Relaxed crystal structures

Cu3Mo2O9 (P-1), relaxed in r2SCAN+U:
{"group": "P-1", "cell": {"a": 7.367, "b": 7.701, "c": 8.017, "alpha": 66.41, "beta": 89.61, "gamma": 66.29}, "sites": [["Cu", "2i", 0.0791, 0.1487, 0.4711], ["Cu", "2i", 0.1235, 0.79, 0.9061], ["Cu", "2i", 0.2908, 0.8973, 0.2624], ["Mo", "2i", 0.207, 0.2867, 0.8119], ["Mo", "2i", 0.4346, 0.3315, 0.291], ["O", "2i", 0.036, 0.0041, 0.3379], ["O", "2i", 0.1123, 0.5442, 0.7887], ["O", "2i", 0.1186, 0.2871, 0.6097], ["O", "2i", 0.139, 0.1191, 0.0151], ["O", "2i", 0.2501, 0.5982, 0.1645], ["O", "2i", 0.3125, 0.1644, 0.3463], ["O", "2i", 0.384, 0.7504, 0.8388], ["O", "2i", 0.4386, 0.6957, 0.5089], ["O", "2i", 0.4691, 0.1889, 0.8387]]}

Cu6Mn9O20 (Cm), relaxed in r2SCAN+U:
{"group": "Cm", "cell": {"a": 10.627, "b": 5.799, "c": 24.445, "beta": 102.59}, "sites": [["Cu", "2a", 0, 0, 0], ["Cu", "2a", 0.0035, 0, 0.5027], ["Cu", "2a", 0.0805, 0, 0.7311], ["Cu", "2a", 0.1436, 0, 0.8712], ["Cu", "2a", 0.1895, 0, 0.6024], ["Cu", "2a", 0.2759, 0, 0.3277], ["Cu", "2a", 0.4224, 0, 0.1975], ["Cu", "2a", 0.4659, 0, 0.9274], ["Cu", "2a", 0.6112, 0, 0.7997], ["Cu", "2a", 0.6118, 0, 0.299], ["Cu", "2a", 0.6547, 0, 0.5303], ["Cu", "2a", 0.8893, 0, 0.127], ["Mn", "2a", 0.2113, 0, 0.1002], ["Mn", "2a", 0.3403, 0, 0.4737], ["Mn", "2a", 0.4012, 0, 0.7023], ["Mn", "2a", 0.5325, 0, 0.0698], ["Mn", "2a", 0.7221, 0, 0.6715], ["Mn", "2a", 0.806, 0, 0.3996], ["Mn", "2a", 0.8062, 0, 0.8995], ["Mn", "2a", 0.9602, 0, 0.2712], ["Mn", "4b", 0.0575, 0.2529, 0.4006], ["Mn", "4b", 0.1735, 0.251, 0.1989], ["Mn", "4b", 0.2484, 0.2534, 0.9989], ["Mn", "4b", 0.363, 0.2514, 0.8009], ["Mn", "4b", 0.4394, 0.2565, 0.6019], ["O", "2a", 0.0191, 0, 0.6478], ["O", "2a", 0.0875, 0, 0.1489], ["O", "2a", 0.147, 0, 0.4437], ["O", "2a", 0.1686, 0, 0.9552], ["O", "2a", 0.2518, 0, 0.2437], ["O", "2a", 0.2774, 0, 0.7509], ["O", "2a", 0.3339, 0, 0.0498], ["O", "2a", 0.3583, 0, 0.5573], ["O", "2a", 0.4426, 0, 0.845], ["O", "2a", 0.4674, 0, 0.3577], ["O", "2a", 0.5235, 0, 0.6525], ["O", "2a", 0.5905, 0, 0.1528], ["O", "2a", 0.6429, 0, 0.4464], ["O", "2a", 0.6587, 0, 0.9555], ["O", "2a", 0.7663, 0, 0.2401], ["O", "2a", 0.7802, 0, 0.755], ["O", "2a", 0.8296, 0, 0.0444], ["O", "2a", 0.8461, 0, 0.5607], ["O", "2a", 0.951, 0, 0.8448], ["O", "2a", 0.9702, 0, 0.3548], ["O", "4b", 0.0409, 0.2711, 0.2404], ["O", "4b", 0.0696, 0.23, 0.561], ["O", "4b", 0.1211, 0.2218, 0.0464], ["O", "4b", 0.1894, 0.2744, 0.3578], ["O", "4b", 0.2324, 0.2738, 0.8437], ["O", "4b", 0.2993, 0.2217, 0.1521], ["O", "4b", 0.3113, 0.2207, 0.649], ["O", "4b", 0.3792, 0.2728, 0.9568], ["O", "4b", 0.4227, 0.2754, 0.4433], ["O", "4b", 0.4891, 0.2223, 0.7544]]}

Cu6Mn9O20 (P-1), relaxed in r2SCAN+U:
{"group": "P-1", "cell": {"a": 10.548, "b": 10.071, "c": 8.167, "alpha": 66.32, "beta": 66.6, "gamma": 82.89}, "sites": [["Cu", "2i", 0.196, 0.3998, 0.2041], ["Cu", "2i", 0.4531, 0.1456, 0.0761], ["Cu", "2i", 0.6575, 0.5476, 0.2625], ["Cu", "2i", 0.8584, 0.9455, 0.4764], ["Cu", "2i", 0.0518, 0.3437, 0.6723], ["Cu", "2i", 0.2597, 0.7411, 0.8721], ["Mn", "1a", 0, 0, 0], ["Mn", "1e", 0.5, 0.5, 0], ["Mn", "1f", 0.5, 0, 0.5], ["Mn", "1c", 0, 0.5, 0], ["Mn", "2i", 0.404, 0.7978, 0.3976], ["Mn", "2i", 0.7021, 0.9001, 0.2], ["Mn", "2i", 0.8959, 0.3043, 0.3975], ["Mn", "2i", 0.6992, 0.4027, 0.7014], ["Mn", "2i", 0.9008, 0.7997, 0.8949], ["Mn", "2i", 0.204, 0.8981, 0.197], ["Mn", "2i", 0.3949, 0.3007, 0.4028], ["O", "2i", 0.2934, 0.0861, 0.0449], ["O", "2i", 0.4809, 0.4997, 0.2491], ["O", "2i", 0.6957, 0.8869, 0.4454], ["O", "2i", 0.8771, 0.3016, 0.6507], ["O", "2i", 0.0965, 0.6877, 0.8434], ["O", "2i", 0.2082, 0.9107, 0.9535], ["O", "2i", 0.4135, 0.3116, 0.1582], ["O", "2i", 0.611, 0.7129, 0.3519], ["O", "2i", 0.8023, 0.1141, 0.5595], ["O", "2i", 1.0185, 0.5098, 0.7538], ["O", "2i", 0.1147, 0.1777, 0.8675], ["O", "2i", 0.3182, 0.5806, 0.0658], ["O", "2i", 0.5178, 0.9782, 0.266], ["O", "2i", 0.7086, 0.3816, 0.4693], ["O", "2i", 0.9273, 0.7797, 0.6574], ["O", "2i", 0.0296, -0.0042, 0.2244], ["O", "2i", 0.2258, 0.4026, 0.4278], ["O", "2i", 0.4298, 0.7971, 0.6212], ["O", "2i", 0.6226, 0.2039, 0.8259], ["O", "2i", 0.8303, 0.6018, 0.0202]]}
